Relaxed surfaces of GaZr4Se8 (R-3m)

Miller indices refer to the conventional cell with roughly a = 7.5 Å, c = 20.7 Å. A slab's termination, or an adsorbate's site, needn't be the most stable one. Unless it was free, the lattice is the bulk crystal's, which may come from another functional.

A (0001) slab (4 Ga, 32 Se and 16 Zr atoms), relaxed in r2SCAN:
52
Lattice="7.5637 0 0 0 13.1007 0 0 0 29.1502" pbc="T T F"
Ga 0 0.003 7.759
Se 1.906 1.099 9.424
Se 5.657 1.099 9.424
Se 3.782 4.346 9.444
Se 1.882 7.648 9.447
Se 5.682 7.648 9.447
Se 0 10.907 9.428
Se 0 4.36 9.457
Se 3.782 10.922 9.466
Zr 0 2.191 11.038
Zr 1.904 5.463 11.015
Zr 5.66 5.463 11.015
Zr 0 8.691 11.039
Zr 3.782 8.715 11.027
Zr 3.782 2.222 11.071
Zr 1.899 12.004 11.051
Zr 5.665 12.004 11.051
Se 0 0.001 12.609
Se 0 6.543 12.643
Se 3.782 6.545 12.62
Se 1.89 9.822 12.649
Se 5.674 9.822 12.649
Se 1.886 3.277 12.652
Se 5.678 3.277 12.652
Se 3.782 13.099 12.658
Ga 3.782 10.893 14.535
Ga 0 4.392 14.615
Se 0 2.185 16.492
Se 3.782 2.183 16.541
Se 1.892 5.463 16.501
Se 5.672 5.463 16.501
Se 0 8.74 16.53
Se 3.782 8.742 16.507
Se 1.896 12.007 16.498
Se 5.668 12.007 16.498
Zr 1.883 3.28 18.099
Zr 5.68 3.28 18.099
Zr 0 6.569 18.123
Zr 3.782 6.594 18.111
Zr 1.878 9.821 18.135
Zr 5.686 9.821 18.135
Zr 0 13.062 18.08
Zr 3.782 13.093 18.113
Se 1.875 1.084 19.726
Se 5.688 1.084 19.726
Se 0 4.362 19.684
Se 3.782 4.377 19.723
Se 1.9 7.636 19.703
Se 5.664 7.636 19.703
Se 0 10.938 19.706
Se 3.782 10.924 19.693
Ga 3.782 2.18 21.391

A (02-21) slab (8 Ga, 64 Se and 32 Zr atoms), relaxed in r2SCAN:
104
Lattice="15.1274 0 0 -3.7819 14.3176 0 0 0 27.9475" pbc="T T F"
Ga 11.34 13.834 7.522
Se 0 4.249 7.732
Se 7.564 4.414 7.815
Se -1.94 11.891 7.938
Se 9.502 11.881 7.931
Se 1.867 11.921 7.961
Se 5.698 11.917 7.959
Se 3.773 4.933 8.261
Se 11.355 4.938 8.265
Zr 1.877 3.403 9.302
Zr 5.701 3.427 9.311
Zr 9.427 3.429 9.312
Zr 13.249 3.404 9.303
Zr 11.346 10.614 9.321
Zr 0.035 10.703 9.259
Zr 3.782 10.749 9.257
Zr 7.528 10.695 9.257
Se 3.786 1.628 9.911
Se 11.341 1.628 9.909
Se -1.869 8.806 9.894
Se 1.9 8.847 9.894
Se 5.661 8.843 9.894
Se 9.436 8.801 9.895
Se 0 1.525 10.047
Se 7.564 1.577 10.038
Ga 3.776 6.536 10.441
Ga 11.351 6.552 10.44
Se 1.86 4.638 11.564
Se 9.434 4.649 11.581
Se 13.266 4.636 11.566
Se 5.694 4.651 11.579
Se -0.001 11.792 11.568
Se 3.783 11.797 11.593
Se 7.565 11.787 11.565
Se 11.344 11.765 11.589
Zr -0.002 2.772 12.408
Zr 3.777 2.806 12.414
Zr 7.565 2.784 12.4
Zr 11.35 2.805 12.414
Zr -1.902 9.923 12.425
Zr 1.908 9.945 12.405
Zr 5.655 9.941 12.404
Zr 9.467 9.919 12.424
Se 3.781 8.209 13.148
Se 1.921 1.031 13.214
Se 5.645 1.039 13.208
Se 9.482 1.036 13.207
Se 13.206 1.029 13.213
Se 0.011 8.226 13.186
Se 7.552 8.224 13.187
Se 11.347 8.192 13.157
Ga 0.012 13.321 13.976
Ga 7.552 13.317 13.972
Se -1.861 11.291 14.735
Se 1.863 11.284 14.741
Se 5.701 11.281 14.739
Se 9.425 11.289 14.733
Se -0.001 4.127 14.79
Se 3.793 4.096 14.76
Se 7.565 4.111 14.8
Se 11.334 4.094 14.761
Zr 1.878 2.4 15.524
Zr 5.691 2.378 15.543
Zr 9.437 2.375 15.543
Zr 13.248 2.397 15.522
Zr -0.004 9.515 15.533
Zr 3.78 9.535 15.547
Zr 7.568 9.513 15.533
Zr 11.347 9.547 15.539
Se 3.781 0.533 16.383
Se 7.563 0.523 16.355
Se 11.346 0.528 16.38
Se 0.001 0.555 16.358
Se -1.92 7.684 16.382
Se 1.912 7.671 16.366
Se 5.651 7.669 16.368
Se 9.485 7.682 16.384
Ga -0.006 5.767 17.507
Ga 7.57 5.784 17.506
Se 3.782 10.742 17.909
Se 11.346 10.795 17.9
Se 0.004 10.692 18.038
Se 7.56 10.692 18.036
Se 1.91 3.518 18.052
Se 5.684 3.477 18.053
Se 9.445 3.473 18.053
Se 13.214 3.514 18.053
Zr 0 1.706 18.627
Zr -1.903 8.915 18.645
Zr 1.919 8.891 18.636
Zr 5.644 8.893 18.637
Zr 9.468 8.917 18.645
Zr 3.817 1.625 18.69
Zr 7.564 1.571 18.691
Zr 11.31 1.617 18.689
Se -0.009 7.382 19.682
Se 7.573 7.387 19.686
Se 1.843 0.439 20.016
Se 5.647 0.403 19.988
Se 9.478 0.399 19.987
Se 13.285 0.428 20.01
Se 3.782 7.906 20.132
Se 11.346 8.071 20.215
Ga 11.351 12.803 20.425

A (0001) slab (2 Ga, 16 Se and 8 Zr atoms), relaxed in r2SCAN with the first 9 atoms held:
26
Lattice="7.5637 0 0 -3.7819 6.5504 0 0 0 27.2233" pbc="T T F"
Ga 3.782 2.183 12.648
Se 0 0 14.61
Se -1.888 3.277 14.575
Se 1.888 3.277 14.575
Se 0 6.547 14.575
Zr 1.891 1.092 16.186
Zr 5.673 1.092 16.186
Zr 0 4.367 16.186
Zr 3.782 4.367 16.186
Se 0 2.177 7.57
Se 3.782 2.183 7.586
Se -1.896 5.462 7.57
Se 1.896 5.462 7.57
Zr 0 0 9.122
Zr -1.884 3.279 9.142
Zr 1.884 3.279 9.142
Zr 0 6.542 9.142
Se 0 4.367 10.738
Se 1.889 1.091 10.758
Se 5.675 1.091 10.758
Se 3.782 4.369 10.758
Se 0 2.196 17.825
Se 3.782 2.183 17.771
Se -1.88 5.452 17.825
Se 1.88 5.452 17.825
Ga 0 0 19.468

A (01-15) slab (3 Ga, 24 Se and 12 Zr atoms), relaxed in r2SCAN with the first 18 atoms held:
39
Lattice="7.5637 0 0 3.7819 13.0094 0 0 0 26.4433" pbc="T T F"
Zr 1.891 1.008 11.062
Zr 5.673 1.008 11.062
Ga 7.564 7.512 11.062
Se 3.782 2.802 11.819
Se 7.564 2.781 11.791
Se 5.67 9.478 12.085
Se 9.457 9.478 12.085
Zr 3.782 11.269 12.844
Zr 7.564 11.269 12.844
Se 1.888 0.05 13.602
Se 5.676 0.05 13.602
Se 3.782 6.747 13.896
Se 7.564 6.725 13.869
Ga 3.782 2.015 14.625
Zr 5.673 8.52 14.625
Zr 9.455 8.52 14.625
Se 3.782 10.315 15.381
Se 7.564 10.293 15.353
Ga 7.564 0.211 7.709
Se 1.903 2.109 8.468
Se 5.661 2.109 8.468
Zr 3.782 3.836 9.485
Zr 7.564 3.782 9.453
Se 1.873 5.604 9.526
Se 5.691 5.604 9.526
Se 3.782 12.245 10.246
Se 7.564 12.278 10.292
Se 1.868 3.996 15.476
Se 5.696 3.996 15.476
Zr 3.782 5.826 16.386
Zr 7.564 5.829 16.433
Se 3.782 1.184 17.242
Se 5.661 7.53 17.168
Se 9.466 7.53 17.168
Zr 1.873 2.921 17.811
Zr 5.691 2.921 17.811
Se 7.564 1.147 17.963
Se 3.782 4.523 18.835
Se 7.564 4.655 18.798

A (01-18) slab (5 Ga, 40 Se and 20 Zr atoms), relaxed in r2SCAN with the first 33 atoms held:
65
Lattice="7.5637 0 0 0 18.8461 0 0 0 29.6068" pbc="T T F"
Se 0 1.92 12.239
Se 3.782 1.936 12.27
Ga 0 6.704 12.418
Zr 0 16.127 12.418
Zr 3.782 16.127 12.418
Se 0 11.488 12.597
Se 3.782 11.472 12.566
Se 1.888 17.742 13.502
Se 5.676 17.742 13.502
Zr 1.891 13.091 13.648
Zr 5.673 13.091 13.648
Se 1.894 8.44 13.794
Se 5.67 8.44 13.794
Se 0 14.71 14.73
Se 3.782 14.694 14.698
Ga 3.782 0.632 14.877
Zr 0 10.055 14.877
Zr 3.782 10.055 14.877
Se 0 5.4 15.025
Se 3.782 5.416 15.056
Se 1.894 11.67 15.961
Se 5.67 11.67 15.961
Zr 1.891 7.02 16.107
Zr 5.673 7.02 16.107
Se 1.888 2.369 16.253
Se 5.676 2.369 16.253
Se 0 8.623 17.157
Se 3.782 8.639 17.189
Zr 0 3.984 17.336
Zr 3.782 3.984 17.336
Ga 0 13.407 17.336
Se 0 18.191 17.515
Se 3.782 18.175 17.484
Ga 0 0.142 7.72
Se 1.905 1.814 8.838
Se 5.659 1.814 8.838
Se 0 17.514 10.027
Zr 0 3.284 10.113
Se 3.782 17.531 10.068
Zr 3.782 3.341 10.152
Ga 3.782 12.857 10.192
Se 1.874 5.067 10.495
Se 5.69 5.067 10.495
Zr 1.899 0.211 11.166
Zr 5.665 0.211 11.166
Se 1.882 14.504 11.298
Se 5.682 14.504 11.298
Se 1.882 5.576 18.381
Se 5.681 5.576 18.381
Zr 1.892 0.966 18.573
Zr 5.672 0.966 18.573
Se 1.914 15.182 18.566
Se 5.649 15.182 18.566
Se 3.782 2.545 19.624
Se 0 2.563 19.617
Se 0 12.103 19.792
Zr 0 16.816 19.784
Zr 3.782 16.802 19.833
Se 3.782 11.93 20.518
Zr 1.905 13.7 20.671
Zr 5.659 13.7 20.671
Se 1.878 18.349 20.871
Se 5.685 18.349 20.871
Se 3.782 15.236 21.949
Se 0 15.099 21.964

A (01-18) slab (8 Ga, 64 Se and 32 Zr atoms), relaxed in r2SCAN with the first 32 atoms held:
104
Lattice="7.5637 0 0 0 18.8461 0 0 0 36.9841" pbc="T T F"
Se 1.894 11.67 15.961
Se 5.67 11.67 15.961
Zr 1.891 7.02 16.107
Zr 5.673 7.02 16.107
Se 1.888 2.369 16.253
Se 5.676 2.369 16.253
Se 0 8.623 17.157
Se 3.782 8.639 17.189
Zr 0 3.984 17.336
Zr 3.782 3.984 17.336
Ga 0 13.407 17.336
Se 0 18.191 17.515
Se 3.782 18.175 17.484
Se 1.888 5.599 18.42
Se 5.676 5.599 18.42
Zr 1.891 0.949 18.566
Zr 5.673 0.949 18.566
Se 1.894 15.144 18.712
Se 5.67 15.144 18.712
Se 0 2.568 19.648
Se 3.782 2.552 19.616
Ga 3.782 7.336 19.795
Zr 0 16.759 19.795
Zr 3.782 16.759 19.795
Se 0 12.104 19.943
Se 3.782 12.12 19.975
Se 1.894 18.374 20.879
Se 5.67 18.374 20.879
Zr 1.891 13.723 21.025
Zr 5.673 13.723 21.025
Se 1.888 9.073 21.171
Se 5.676 9.073 21.171
Ga 0 0.193 7.799
Se 1.906 1.849 8.953
Se 5.658 1.849 8.953
Se 0 17.511 10.053
Se 3.782 17.532 10.084
Ga 3.782 12.84 10.211
Zr 0 3.235 10.299
Zr 3.782 3.289 10.334
Se 1.866 5.031 10.715
Se 5.697 5.031 10.715
Zr 1.9 0.177 11.232
Zr 5.663 0.177 11.232
Se 1.873 14.504 11.294
Se 5.691 14.504 11.294
Ga 0 6.503 12.335
Se 0 1.821 12.399
Se 3.782 1.849 12.417
Zr 0 16.145 12.442
Zr 3.782 16.108 12.412
Se 0 11.501 12.595
Se 3.782 11.466 12.571
Se 1.906 17.717 13.547
Se 5.657 17.717 13.547
Zr 1.879 13.135 13.639
Zr 5.684 13.135 13.639
Se 1.899 8.456 13.813
Se 5.665 8.456 13.813
Se 3.782 14.698 14.705
Se 0 14.722 14.754
Zr 0 10.071 14.875
Zr 3.782 10.065 14.892
Ga 3.782 0.574 15.014
Se 0 5.398 15.007
Se 3.782 5.415 15.055
Se 0 15.326 22.075
Se 3.782 15.339 22.084
Ga 0 1.273 22.292
Zr 0 10.669 22.273
Zr 3.782 10.683 22.252
Se 0 6.036 22.43
Se 3.782 6.032 22.41
Se 1.89 12.296 23.327
Se 5.674 12.296 23.327
Zr 1.885 7.647 23.5
Zr 5.679 7.647 23.5
Se 1.895 2.988 23.65
Se 5.669 2.988 23.65
Se 0 9.267 24.542
Se 3.782 9.255 24.529
Zr 0 4.636 24.726
Zr 3.782 4.632 24.75
Ga 3.782 13.903 24.935
Se 0 18.818 24.902
Se 3.782 18.796 24.925
Se 1.894 6.22 25.783
Se 5.669 6.22 25.783
Zr 1.892 1.609 25.969
Zr 5.671 1.609 25.969
Se 1.87 15.795 26.031
Se 5.694 15.795 26.031
Se 0 3.187 27.017
Se 3.782 3.202 27.022
Zr 3.782 17.465 27.21
Zr 0 17.459 27.253
Se 3.782 12.731 27.368
Se 0 12.601 28.051
Zr 1.87 14.381 28.179
Zr 5.694 14.381 28.179
Se 1.904 0.157 28.283
Se 5.66 0.157 28.283
Se 3.782 15.796 29.436
Se 0 15.936 29.418

A (01-12) slab (2 Ga, 16 Se and 8 Zr atoms), relaxed in r2SCAN with the first 13 atoms held:
26
Lattice="7.5637 0 0 0 8.3142 0 0 0 23.5443" pbc="T T F"
Se 1.888 2.66 10.307
Se 5.676 2.66 10.307
Zr 0 0.717 10.388
Zr 3.782 0.717 10.388
Ga 3.782 4.874 10.388
Se 1.888 7.088 10.47
Se 5.676 7.088 10.47
Se 0 0.942 13.09
Se 3.782 0.911 13.074
Zr 1.891 7.311 13.176
Zr 5.673 7.311 13.176
Se 0 5.396 13.277
Se 3.782 5.365 13.261
Se 0 3.966 6.687
Se 3.782 0.635 7.601
Se 3.782 4.354 7.565
Se 0 0.533 7.749
Zr 1.883 2.529 7.731
Zr 5.681 2.529 7.731
Zr 3.782 5.511 15.809
Zr 0 5.572 15.824
Se 1.913 7.468 15.932
Se 5.65 7.468 15.932
Ga 0 1.819 15.964
Se 1.862 3.864 16.565
Se 5.702 3.864 16.565
